Relaxed surfaces of Ti7TaN8 (Fm-3m)

Miller indices refer to the conventional cell with roughly a = 8.6 Å. A slab's termination, or an adsorbate's site, needn't be the most stable one. Unless it was free, the lattice is the bulk crystal's, which may come from another functional.

A (100) slab (16 N, 2 Ta and 14 Ti atoms), relaxed in RPBE with the first 16 atoms held:
32
Lattice="6.0784 0 0 0 6.0784 0 0 0 21.3609" pbc="T T F"
N 1.52 1.52 6.123
N 4.558 1.52 6.123
N 1.52 4.558 6.123
N 4.558 4.558 6.123
Ti 0 0 6.324
Ti 3.039 0 6.335
Ti 0 3.039 6.335
Ta 3.039 3.039 6.326
N 0 0 8.335
N 3.039 0 8.349
Ti 1.52 1.52 8.349
Ti 4.559 1.52 8.349
N 0 3.039 8.349
Ti 1.52 4.559 8.349
Ti 4.559 4.559 8.349
N 3.039 3.039 8.363
Ta 0 0 10.519
Ti 3.039 0 10.487
N 1.533 1.533 10.507
N 4.545 1.533 10.507
Ti 0 3.039 10.487
Ti 3.039 3.039 10.509
N 1.533 4.545 10.507
N 4.545 4.545 10.507
Ti 1.522 1.522 12.534
Ti 4.557 1.522 12.534
Ti 1.522 4.557 12.534
Ti 4.557 4.557 12.534
N 0 0 12.737
N 3.039 0 12.695
N 0 3.039 12.695
N 3.039 3.039 12.693

A (100) slab with H added as an adsorbate (1 H, 16 N, 2 Ta and 14 Ti atoms), relaxed in RPBE with the first 16 atoms held:
33
Lattice="6.0784 0 0 0 6.0784 0 0 0 21.3609" pbc="T T F"
N 0 0 6.139
N 3.039 0 6.167
N 0 3.039 6.167
N 3.039 3.039 6.172
Ti 1.524 1.524 6.333
Ti 4.555 1.524 6.333
Ti 1.524 4.555 6.333
Ti 4.555 4.555 6.333
Ta 0 0 8.363
Ti 3.039 0 8.363
N 1.529 1.529 8.363
N 4.549 1.529 8.363
Ti 0 3.039 8.363
Ti 3.039 3.039 8.363
N 1.529 4.549 8.363
N 4.549 4.549 8.363
N 0 0 10.542
N 3.039 0 10.533
Ti 1.551 1.551 10.525
Ti 4.527 1.551 10.525
N 0 3.039 10.533
N 3.039 3.039 10.495
Ti 1.551 4.527 10.525
Ti 4.527 4.527 10.525
Ti 0.001 0 12.527
Ti 3.04 0 12.552
Ti 6.077 3.039 12.552
N 1.51 1.51 12.714
N 4.568 1.51 12.713
N 1.51 4.568 12.714
N 4.568 4.568 12.713
Ta 3.038 3.039 12.768
H 3.04 3.039 14.588

A (100) slab with H added as an adsorbate (1 H, 16 N, 2 Ta and 14 Ti atoms), relaxed in RPBE with the first 16 atoms held:
33
Lattice="6.0784 0 0 0 6.0784 0 0 0 21.3609" pbc="T T F"
N 1.52 1.52 6.123
N 4.558 1.52 6.123
N 1.52 4.558 6.123
N 4.558 4.558 6.123
Ti 0 0 6.324
Ti 3.039 0 6.335
Ti 0 3.039 6.335
Ta 3.039 3.039 6.326
N 0 0 8.335
N 3.039 0 8.349
Ti 1.52 1.52 8.349
Ti 4.559 1.52 8.349
N 0 3.039 8.349
Ti 1.52 4.559 8.349
Ti 4.559 4.559 8.349
N 3.039 3.039 8.363
N 1.529 1.529 10.52
N 4.547 1.534 10.52
Ti 3.07 3.07 10.522
Ti 6.052 3.068 10.497
N 1.534 4.547 10.52
N 4.546 4.546 10.509
Ti 3.068 6.052 10.497
Ta 6.054 6.054 10.514
Ti 1.529 1.529 12.527
Ti 4.555 1.525 12.56
Ti 1.525 4.555 12.56
N 0.012 0.012 12.701
N 3.03 0.013 12.675
N 0.013 3.03 12.675
N 3.03 3.03 12.677
Ti 4.553 4.553 12.782
H 4.543 4.543 14.538

A (100) slab with S added as an adsorbate (16 N, 1 S, 2 Ta and 14 Ti atoms), relaxed in RPBE with the first 16 atoms held:
33
Lattice="6.0784 0 0 0 6.0784 0 0 0 21.3609" pbc="T T F"
N 0 0 6.139
N 3.039 0 6.167
N 0 3.039 6.167
N 3.039 3.039 6.172
Ti 1.524 1.524 6.333
Ti 4.555 1.524 6.333
Ti 1.524 4.555 6.333
Ti 4.555 4.555 6.333
Ta 0 0 8.363
Ti 3.039 0 8.363
N 1.529 1.529 8.363
N 4.549 1.529 8.363
Ti 0 3.039 8.363
Ti 3.039 3.039 8.363
N 1.529 4.549 8.363
N 4.549 4.549 8.363
N 3.039 0 10.524
Ti 1.56 1.56 10.492
Ti 4.519 1.56 10.492
N 0 3.039 10.524
N 3.039 3.039 10.531
Ti 1.56 4.519 10.492
Ti 4.518 4.518 10.492
N 0 0 10.556
Ti 0 0 12.511
Ti 3.04 -0.001 12.529
Ti -0.001 3.04 12.529
N 1.519 1.519 12.663
N 4.559 1.519 12.662
N 1.519 4.559 12.662
N 4.56 4.56 12.661
Ta 3.039 3.039 13.124
S 3.039 3.039 15.322

A (100) slab (16 N, 2 Ta and 14 Ti atoms), relaxed in RPBE with the first 16 atoms held:
32
Lattice="6.0784 0 0 0 6.0784 0 0 0 21.3609" pbc="T T F"
N 0 0 6.139
N 3.039 0 6.167
N 0 3.039 6.167
N 3.039 3.039 6.172
Ti 1.524 1.524 6.333
Ti 4.555 1.524 6.333
Ti 1.524 4.555 6.333
Ti 4.555 4.555 6.333
Ta 0 0 8.363
Ti 3.039 0 8.363
N 1.529 1.529 8.363
N 4.549 1.529 8.363
Ti 0 3.039 8.363
Ti 3.039 3.039 8.363
N 1.529 4.549 8.363
N 4.549 4.549 8.363
N 0 0 10.539
N 3.039 0 10.522
Ti 1.512 1.512 10.525
Ti 4.566 1.512 10.525
N 0 3.039 10.522
N 3.039 3.039 10.522
Ti 1.512 4.566 10.525
Ti 4.566 4.566 10.525
Ti 3.039 0 12.538
Ti 0 3.039 12.538
Ti 0.001 0.001 12.555
Ta 3.039 3.039 12.552
N 1.521 1.521 12.753
N 4.557 1.521 12.753
N 1.521 4.557 12.753
N 4.557 4.557 12.753

A (100) slab with OH added as an adsorbate (1 H, 16 N, 1 O, 2 Ta and 14 Ti atoms), relaxed in RPBE with the first 16 atoms held:
34
Lattice="6.0784 0 0 0 6.0784 0 0 0 21.3609" pbc="T T F"
N 0 0 6.139
N 3.039 0 6.167
N 0 3.039 6.167
N 3.039 3.039 6.172
Ti 1.524 1.524 6.333
Ti 4.555 1.524 6.333
Ti 1.524 4.555 6.333
Ti 4.555 4.555 6.333
Ta 0 0 8.363
Ti 3.039 0 8.363
N 1.529 1.529 8.363
N 4.549 1.529 8.363
Ti 0 3.039 8.363
Ti 3.039 3.039 8.363
N 1.529 4.549 8.363
N 4.549 4.549 8.363
Ti 1.536 1.535 10.499
Ti 4.535 1.543 10.512
N 0.001 3.039 10.516
Ti 1.546 4.532 10.521
Ti 4.543 4.542 10.499
N 0.002 6.077 10.535
N 3.04 6.077 10.516
N 3.04 3.039 10.567
Ti 3.041 0 12.522
Ti 6.076 0.003 12.51
Ti 0 3.037 12.522
N 1.513 1.511 12.676
N 4.568 1.51 12.709
N 1.515 4.564 12.716
N 4.567 4.565 12.676
Ta 3.046 3.032 12.842
O 3.074 3.004 14.817
H 2.511 3.567 15.365

A (100) slab with OH added as an adsorbate (1 H, 16 N, 1 O, 2 Ta and 14 Ti atoms), relaxed in RPBE with the first 16 atoms held:
34
Lattice="6.0784 0 0 0 6.0784 0 0 0 21.3609" pbc="T T F"
N 1.52 1.52 6.123
N 4.558 1.52 6.123
N 1.52 4.558 6.123
N 4.558 4.558 6.123
Ti 0 0 6.324
Ti 3.039 0 6.335
Ti 0 3.039 6.335
Ta 3.039 3.039 6.326
N 0 0 8.335
N 3.039 0 8.349
Ti 1.52 1.52 8.349
Ti 4.559 1.52 8.349
N 0 3.039 8.349
Ti 1.52 4.559 8.349
Ti 4.559 4.559 8.349
N 3.039 3.039 8.363
Ti 3.062 0.021 10.481
Ta 6.054 0.025 10.504
N 1.535 1.531 10.507
N 4.55 1.529 10.549
Ti 3.072 3.006 10.52
Ti 6.058 3.017 10.481
N 1.531 4.547 10.517
N 4.547 4.543 10.507
Ti 1.518 1.518 12.533
Ti 1.535 4.544 12.513
Ti 4.56 4.56 12.533
N 0.014 3.049 12.654
N 3.035 3.043 12.69
N 0.008 6.071 12.689
N 3.029 6.064 12.654
Ti 4.542 1.536 12.933
O 4.568 1.51 14.808
H 4.005 2.073 15.358
